Relaxed structures: P-4m2 CdZnTe2(100) [zincblende (110)] on Immm Sr2PdO3(001)

3 cells of CdZnTe2(100) on 6 of Sr2PdO3(001), with [011] along [010]; the film is strained by +2.9% and −3.4% in the plane and +0.3% along its normal. The learned potential PET-MAD placed the film on the substrate, for up to three pairs of terminations. DFT then relaxed up to 6 Å on each side of the interface, with the rest of the substrate held and the rest of the film rigid, and the same atoms of each slab alone.

The interface (15 Cd, 72 O, 24 Pd, 48 Sr, 30 Te and 15 Zn atoms), relaxed in r2SCAN+rVV10:
204
Lattice="0 7.9849 0 -10.5551 0 0 0 0 60.48" pbc="T T F"
O -8.794 1.996 7.158
O -5.276 1.996 7.158
O -1.757 1.996 7.158
O -8.794 5.989 7.158
O -5.276 5.989 7.158
O -1.757 5.989 7.158
Sr -7.04 3.991 7.297
Sr -3.522 3.991 7.297
Sr -0.003 3.991 7.297
Sr -7.04 7.983 7.297
Sr -3.522 7.983 7.297
Sr -0.003 7.983 7.297
O -8.802 3.991 9.114
O -5.284 3.991 9.114
O -1.766 3.991 9.114
O -8.802 7.984 9.114
O -5.284 7.984 9.114
O -1.766 7.984 9.114
Pd -8.794 1.994 9.196
Pd -5.275 1.994 9.196
Pd -1.757 1.994 9.196
Pd -8.794 5.987 9.196
Pd -5.275 5.987 9.196
Pd -1.757 5.987 9.196
Sr -7.039 0 11.06
Sr -3.521 0 11.06
Sr -0.003 0 11.06
Sr -7.039 3.992 11.06
Sr -3.521 3.992 11.06
Sr -0.003 3.992 11.06
O -8.795 1.995 11.245
O -5.276 1.995 11.245
O -1.758 1.995 11.245
O -8.795 5.987 11.245
O -5.276 5.987 11.245
O -1.758 5.987 11.245
O -7.037 0 13.524
O -3.518 0 13.524
O 0 0 13.524
O -7.037 3.992 13.524
O -3.518 3.992 13.524
O 0 3.992 13.524
Sr -8.796 1.996 13.694
Sr -5.277 1.996 13.694
Sr -1.759 1.996 13.694
Sr -8.796 5.989 13.694
Sr -5.277 5.989 13.694
Sr -1.759 5.989 13.694
Pd -7.037 0 15.573
Pd -3.518 0 15.573
Pd 0 0 15.573
O -7.037 1.996 15.573
O -3.518 1.996 15.573
O 0 1.996 15.573
Pd -7.037 3.992 15.573
Pd -3.518 3.992 15.573
Pd 0 3.992 15.573
O -7.037 5.989 15.573
O -3.518 5.989 15.573
O 0 5.989 15.573
Sr -8.796 1.996 17.452
Sr -5.277 1.996 17.452
Sr -1.759 1.996 17.452
Sr -8.796 5.989 17.452
Sr -5.277 5.989 17.452
Sr -1.759 5.989 17.452
O -7.037 0 17.622
O -3.518 0 17.622
O 0 0 17.622
O -7.037 3.992 17.622
O -3.518 3.992 17.622
O 0 3.992 17.622
O -8.796 1.996 19.914
O -5.277 1.996 19.914
O -1.759 1.996 19.914
O -8.796 5.989 19.914
O -5.277 5.989 19.914
O -1.759 5.989 19.914
Sr -7.037 0 20.083
Sr -3.518 0 20.083
Sr 0 0 20.083
Sr -7.037 3.993 20.083
Sr -3.518 3.993 20.083
Sr 0 3.993 20.083
O -8.796 0 21.963
O -5.277 0 21.963
O -1.759 0 21.963
Pd -8.796 1.996 21.963
Pd -5.277 1.996 21.963
Pd -1.759 1.996 21.963
O -8.796 3.992 21.963
O -5.277 3.992 21.963
O -1.759 3.992 21.963
Pd -8.796 5.989 21.963
Pd -5.277 5.989 21.963
Pd -1.759 5.989 21.963
Sr -7.037 0 23.842
Sr -3.518 0 23.842
Sr 0 0 23.842
Sr -7.037 3.992 23.842
Sr -3.518 3.992 23.842
Sr 0 3.992 23.842
O -8.796 1.996 24.012
O -5.277 1.996 24.012
O -1.759 1.996 24.012
O -8.796 5.989 24.012
O -5.277 5.989 24.012
O -1.759 5.989 24.012
O -10.543 3.964 26.23
O -3.511 7.978 26.244
O -7.021 0.048 26.264
O -3.539 4.007 26.272
O -0.004 0.013 26.381
O -7.012 3.969 26.372
Sr -8.752 2 26.511
Sr -5.246 1.988 26.467
Sr -1.719 2.008 26.458
Sr -8.846 5.98 26.463
Sr -5.303 6.014 26.471
Sr -1.811 5.974 26.472
Pd -6.995 0.011 28.332
Pd -3.523 0.021 28.304
Pd -3.561 3.991 28.328
Pd -0.006 3.956 28.293
O -7.186 6.009 28.301
O -3.341 2.009 28.351
Pd -6.975 4.033 28.412
O -3.599 5.996 28.419
O -0.091 5.972 28.38
Pd -0.024 7.971 28.408
O -10.41 1.962 28.51
O -7.026 2.029 28.511
Sr -5.211 1.995 30.226
Sr -1.819 5.859 30.226
Sr -8.819 5.995 30.186
O -3.508 0.063 30.298
Sr -1.731 2.029 30.276
O -0.005 3.979 30.264
Sr -5.234 6.104 30.33
O -7.034 7.935 30.325
Sr -8.738 1.985 30.356
O -3.52 3.957 30.358
O -7.02 4.131 30.568
O -10.536 7.956 30.637
Cd -0.212 7.42 32.832
Cd -7.345 4.262 32.871
Te -10.12 4.594 33.138
Te -6.593 1.625 33.239
Te -3.031 7.023 33.185
Cd -3.923 1.532 33.83
Te -6.441 5.926 35.117
Te -9.975 0.798 35.195
Zn -7.37 0.448 35.435
Te -2.787 3.439 35.401
Zn -0.108 3.41 35.393
Zn -3.811 5.918 35.404
Cd -7.192 4.543 37.457
Cd -0.217 7.264 37.452
Te -6.539 1.772 37.561
Cd -3.742 1.867 37.551
Te -9.988 4.544 37.64
Te -3.011 7.13 37.59
Zn -7.318 0.557 39.762
Te -9.942 0.695 39.762
Zn -0.281 3.219 39.762
Te -2.905 3.357 39.762
Zn -3.799 5.88 39.762
Te -6.424 6.018 39.762
Te -6.539 1.785 41.984
Cd -3.755 1.857 41.984
Te -10.057 4.447 41.984
Cd -7.273 4.519 41.984
Te -3.021 7.109 41.984
Cd -0.237 7.18 41.984
Zn -7.318 0.557 44.207
Te -9.942 0.695 44.207
Zn -0.281 3.219 44.207
Te -2.905 3.357 44.207
Zn -3.799 5.88 44.207
Te -6.424 6.018 44.207
Te -6.539 1.785 46.429
Cd -3.755 1.857 46.429
Te -10.057 4.447 46.429
Cd -7.273 4.519 46.429
Te -3.021 7.109 46.429
Cd -0.237 7.18 46.429
Zn -7.318 0.557 48.651
Te -9.942 0.695 48.651
Zn -0.281 3.219 48.651
Te -2.905 3.357 48.651
Zn -3.799 5.88 48.651
Te -6.424 6.018 48.651
Te -6.507 1.84 50.812
Te -10.025 4.502 50.812
Te -2.988 7.164 50.812
Cd -3.71 1.936 50.983
Cd -7.228 4.598 50.983
Cd -0.191 7.26 50.983
Zn -7.532 0.192 52.534
Zn -0.495 2.854 52.534
Zn -4.014 5.515 52.534
Te -9.972 0.619 53.333
Te -2.935 3.28 53.333
Te -6.453 5.942 53.333

The strained slab of P-4m2 CdZnTe2(100) [zincblende (110)] alone (15 Cd, 30 Te and 15 Zn atoms), relaxed in r2SCAN+rVV10:
60
Lattice="0 7.9849 0 -10.5551 0 0 0 0 33.6" pbc="T T F"
Te -6.644 1.616 6.616
Te -10.163 4.277 6.615
Te -3.126 6.94 6.614
Cd -4.001 1.446 7.352
Cd -7.52 4.107 7.353
Cd -0.482 6.77 7.352
Zn -7.328 0.589 8.918
Zn -0.291 3.25 8.917
Zn -3.809 5.912 8.917
Te -9.958 0.707 9.004
Te -2.922 3.369 9.004
Te -6.441 6.03 9.005
Te -6.529 1.774 11.181
Cd -3.732 1.84 11.232
Te -10.048 4.436 11.181
Cd -7.251 4.502 11.233
Te -3.01 7.097 11.181
Cd -0.213 7.164 11.232
Zn -7.314 0.578 13.415
Te -9.938 0.716 13.415
Zn -0.277 3.24 13.415
Te -2.902 3.378 13.415
Zn -3.796 5.901 13.415
Te -6.42 6.039 13.415
Te -6.535 1.806 15.637
Cd -3.751 1.878 15.637
Te -10.054 4.468 15.637
Cd -7.269 4.54 15.637
Te -3.017 7.13 15.637
Cd -0.233 7.201 15.637
Zn -7.314 0.578 17.86
Te -9.938 0.716 17.86
Zn -0.277 3.24 17.86
Te -2.902 3.378 17.86
Zn -3.796 5.901 17.86
Te -6.42 6.039 17.86
Te -6.535 1.806 20.082
Cd -3.751 1.878 20.082
Te -10.054 4.468 20.082
Cd -7.269 4.54 20.082
Te -3.017 7.13 20.082
Cd -0.233 7.201 20.082
Zn -7.314 0.578 22.305
Te -9.938 0.716 22.305
Zn -0.277 3.24 22.305
Te -2.902 3.378 22.305
Zn -3.796 5.901 22.305
Te -6.42 6.039 22.305
Te -6.503 1.861 24.465
Te -10.021 4.523 24.465
Te -2.985 7.185 24.465
Cd -3.706 1.957 24.637
Cd -7.224 4.619 24.637
Cd -0.187 7.281 24.637
Zn -7.528 0.213 26.187
Zn -0.492 2.875 26.187
Zn -4.01 5.536 26.187
Te -9.968 0.64 26.986
Te -2.931 3.301 26.986
Te -6.45 5.963 26.986

The interface (15 Cd, 72 O, 24 Pd, 48 Sr, 30 Te and 15 Zn atoms), relaxed in r2SCAN+rVV10:
204
Lattice="0 7.9849 0 -10.5551 0 0 0 0 60.48" pbc="T T F"
O -8.794 1.996 7.11
O -5.276 1.996 7.11
O -1.757 1.996 7.11
O -8.794 5.989 7.11
O -5.276 5.989 7.11
O -1.757 5.989 7.11
Sr -7.04 3.991 7.25
Sr -3.522 3.991 7.25
Sr -0.003 3.991 7.25
Sr -7.04 7.983 7.25
Sr -3.522 7.983 7.25
Sr -0.003 7.983 7.25
Pd -8.794 1.994 9.149
Pd -5.275 1.994 9.149
Pd -1.757 1.994 9.149
O -8.802 3.991 9.066
O -5.284 3.991 9.066
O -1.766 3.991 9.066
Pd -8.794 5.987 9.149
Pd -5.275 5.987 9.149
Pd -1.757 5.987 9.149
O -8.802 7.984 9.066
O -5.284 7.984 9.066
O -1.766 7.984 9.066
Sr -7.039 0 11.013
Sr -3.521 0 11.013
Sr -0.003 0 11.013
Sr -7.039 3.992 11.013
Sr -3.521 3.992 11.013
Sr -0.003 3.992 11.013
O -8.795 1.995 11.197
O -5.276 1.995 11.197
O -1.758 1.995 11.197
O -8.795 5.987 11.197
O -5.276 5.987 11.197
O -1.758 5.987 11.197
O -7.037 0 13.476
O -3.518 0 13.476
O 0 0 13.476
O -7.037 3.992 13.476
O -3.518 3.992 13.476
O 0 3.992 13.476
Sr -8.796 1.996 13.646
Sr -5.277 1.996 13.646
Sr -1.759 1.996 13.646
Sr -8.796 5.989 13.646
Sr -5.277 5.989 13.646
Sr -1.759 5.989 13.646
Pd -7.037 0 15.525
Pd -3.518 0 15.525
Pd 0 0 15.525
O -7.037 1.996 15.525
O -3.518 1.996 15.525
O 0 1.996 15.525
Pd -7.037 3.992 15.525
Pd -3.518 3.992 15.525
Pd 0 3.992 15.525
O -7.037 5.989 15.525
O -3.518 5.989 15.525
O 0 5.989 15.525
Sr -8.796 1.996 17.405
Sr -5.277 1.996 17.405
Sr -1.759 1.996 17.405
Sr -8.796 5.989 17.405
Sr -5.277 5.989 17.405
Sr -1.759 5.989 17.405
O -7.037 0 17.574
O -3.518 0 17.574
O 0 0 17.574
O -7.037 3.992 17.574
O -3.518 3.992 17.574
O 0 3.992 17.574
O -8.796 1.996 19.866
O -5.277 1.996 19.866
O -1.759 1.996 19.866
O -8.796 5.989 19.866
O -5.277 5.989 19.866
O -1.759 5.989 19.866
Sr -7.037 0 20.036
Sr -3.518 0 20.036
Sr 0 0 20.036
Sr -7.037 3.993 20.036
Sr -3.518 3.993 20.036
Sr 0 3.993 20.036
O -8.796 0 21.915
O -5.277 0 21.915
O -1.759 0 21.915
Pd -8.796 1.996 21.915
Pd -5.277 1.996 21.915
Pd -1.759 1.996 21.915
O -8.796 3.992 21.915
O -5.277 3.992 21.915
O -1.759 3.992 21.915
Pd -8.796 5.989 21.915
Pd -5.277 5.989 21.915
Pd -1.759 5.989 21.915
Sr -7.037 0 23.794
Sr -3.518 0 23.794
Sr 0 0 23.794
Sr -7.037 3.992 23.794
Sr -3.518 3.992 23.794
Sr 0 3.992 23.794
O -8.796 1.996 23.964
O -5.277 1.996 23.964
O -1.759 1.996 23.964
O -8.796 5.989 23.964
O -5.277 5.989 23.964
O -1.759 5.989 23.964
O -7.082 0.01 26.232
O -7.061 3.99 26.226
O -3.535 3.992 26.233
O -0.015 3.99 26.223
O -3.516 7.977 26.184
Sr -8.761 2.016 26.444
Sr -5.261 1.987 26.413
Sr -1.743 2.007 26.416
Sr -8.777 5.971 26.437
Sr -5.261 5.998 26.415
Sr -1.765 5.97 26.431
O -0.028 7.98 26.37
Pd -3.534 -0.001 28.245
Pd -7.108 0.008 28.298
O -6.924 2.007 28.35
O -3.366 1.994 28.319
Pd -7.083 4.007 28.288
Pd -3.56 3.98 28.286
Pd -0.05 3.971 28.288
O -6.908 6.001 28.32
Pd -0.054 0.004 28.385
O -10.386 1.98 28.447
O -10.496 5.989 28.439
O -3.456 5.977 28.362
O -3.53 0.005 30.227
Sr -5.243 1.969 30.174
Sr -1.765 2.042 30.23
Sr -1.794 5.868 30.225
Sr -8.736 5.964 30.201
Sr -5.252 6.011 30.215
Sr -8.707 2.068 30.311
O -7.067 4.039 30.303
O -3.533 3.972 30.331
O -0.055 3.965 30.283
O -7.078 7.975 30.319
O -0.032 0.055 30.754
Zn -0.336 7.745 32.633
Te -3.045 7.928 33.095
Te -9.992 5.25 33.226
Te -6.497 2.655 33.257
Zn -4.036 2.195 33.933
Zn -7.548 4.928 33.947
Te -10.131 1.022 35.215
Cd -7.379 1.178 35.495
Cd -0.133 3.751 35.52
Cd -3.58 6.608 35.478
Te -2.948 3.838 35.595
Te -6.412 6.507 35.629
Zn -0.215 7.941 37.609
Te -6.44 2.683 37.699
Te -9.93 5.365 37.701
Te -2.85 0.072 37.754
Zn -3.81 2.569 37.756
Zn -7.309 5.211 37.763
Te -10.022 1.13 39.938
Cd -7.238 1.202 39.938
Te -2.986 3.792 39.938
Cd -0.201 3.864 39.938
Te -6.504 6.454 39.938
Cd -3.72 6.525 39.938
Te -2.87 0.04 42.16
Zn -3.764 2.564 42.16
Te -6.389 2.701 42.16
Zn -7.282 5.225 42.16
Te -9.907 5.363 42.16
Zn -0.246 7.887 42.16
Te -10.022 1.13 44.382
Cd -7.238 1.202 44.382
Te -2.986 3.792 44.382
Cd -0.201 3.864 44.382
Te -6.504 6.454 44.382
Cd -3.72 6.525 44.382
Te -2.87 0.04 46.605
Zn -3.764 2.564 46.605
Te -6.389 2.701 46.605
Zn -7.282 5.225 46.605
Te -9.907 5.363 46.605
Zn -0.246 7.887 46.605
Te -10.022 1.13 48.827
Cd -7.238 1.202 48.827
Te -2.986 3.792 48.827
Cd -0.201 3.864 48.827
Te -6.504 6.454 48.827
Cd -3.72 6.525 48.827
Te -2.888 0.072 51.035
Te -6.406 2.734 51.035
Te -9.925 5.396 51.035
Zn -3.773 2.619 51.097
Zn -7.291 5.281 51.097
Zn -0.255 7.943 51.097
Cd -7.486 0.809 52.683
Cd -0.449 3.471 52.683
Cd -3.967 6.133 52.683
Te -10.132 0.977 53.408
Te -3.095 3.639 53.408
Te -6.613 6.301 53.408

The strained slab of P-4m2 CdZnTe2(100) [zincblende (110)] alone (15 Cd, 30 Te and 15 Zn atoms), relaxed in r2SCAN+rVV10:
60
Lattice="0 7.9849 0 -10.5551 0 0 0 0 33.6" pbc="T T F"
Te -6.44 2.588 6.612
Te -9.955 5.249 6.612
Te -2.92 7.914 6.612
Zn -4.003 2.159 7.426
Zn -7.52 4.82 7.426
Zn -0.484 7.479 7.426
Cd -7.229 1.222 8.939
Cd -0.189 3.884 8.94
Cd -3.708 6.546 8.938
Te -10.019 1.138 9.155
Te -2.981 3.798 9.159
Te -6.499 6.462 9.157
Te -2.898 0.002 11.263
Zn -3.788 2.527 11.343
Te -6.418 2.663 11.263
Zn -7.305 5.19 11.342
Te -9.934 5.325 11.265
Zn -0.268 7.851 11.342
Te -10.018 1.115 13.518
Cd -7.234 1.186 13.518
Te -2.982 3.776 13.518
Cd -0.197 3.848 13.518
Te -6.5 6.438 13.518
Cd -3.716 6.51 13.518
Te -2.866 0.024 15.74
Zn -3.76 2.548 15.74
Te -6.385 2.686 15.74
Zn -7.279 5.209 15.74
Te -9.903 5.347 15.74
Zn -0.242 7.871 15.74
Te -10.018 1.115 17.963
Cd -7.234 1.186 17.963
Te -2.982 3.776 17.963
Cd -0.197 3.848 17.963
Te -6.5 6.438 17.963
Cd -3.716 6.51 17.963
Te -2.866 0.024 20.185
Zn -3.76 2.548 20.185
Te -6.385 2.686 20.185
Zn -7.279 5.209 20.185
Te -9.903 5.347 20.185
Zn -0.242 7.871 20.185
Te -10.018 1.115 22.407
Cd -7.234 1.186 22.407
Te -2.982 3.776 22.407
Cd -0.197 3.848 22.407
Te -6.5 6.438 22.407
Cd -3.716 6.51 22.407
Te -2.884 0.057 24.615
Te -6.402 2.718 24.615
Te -9.921 5.38 24.615
Zn -3.769 2.604 24.677
Zn -7.287 5.265 24.677
Zn -0.251 7.927 24.677
Cd -7.482 0.794 26.263
Cd -0.445 3.455 26.263
Cd -3.964 6.117 26.263
Te -10.128 0.962 26.988
Te -3.091 3.623 26.988
Te -6.609 6.285 26.988
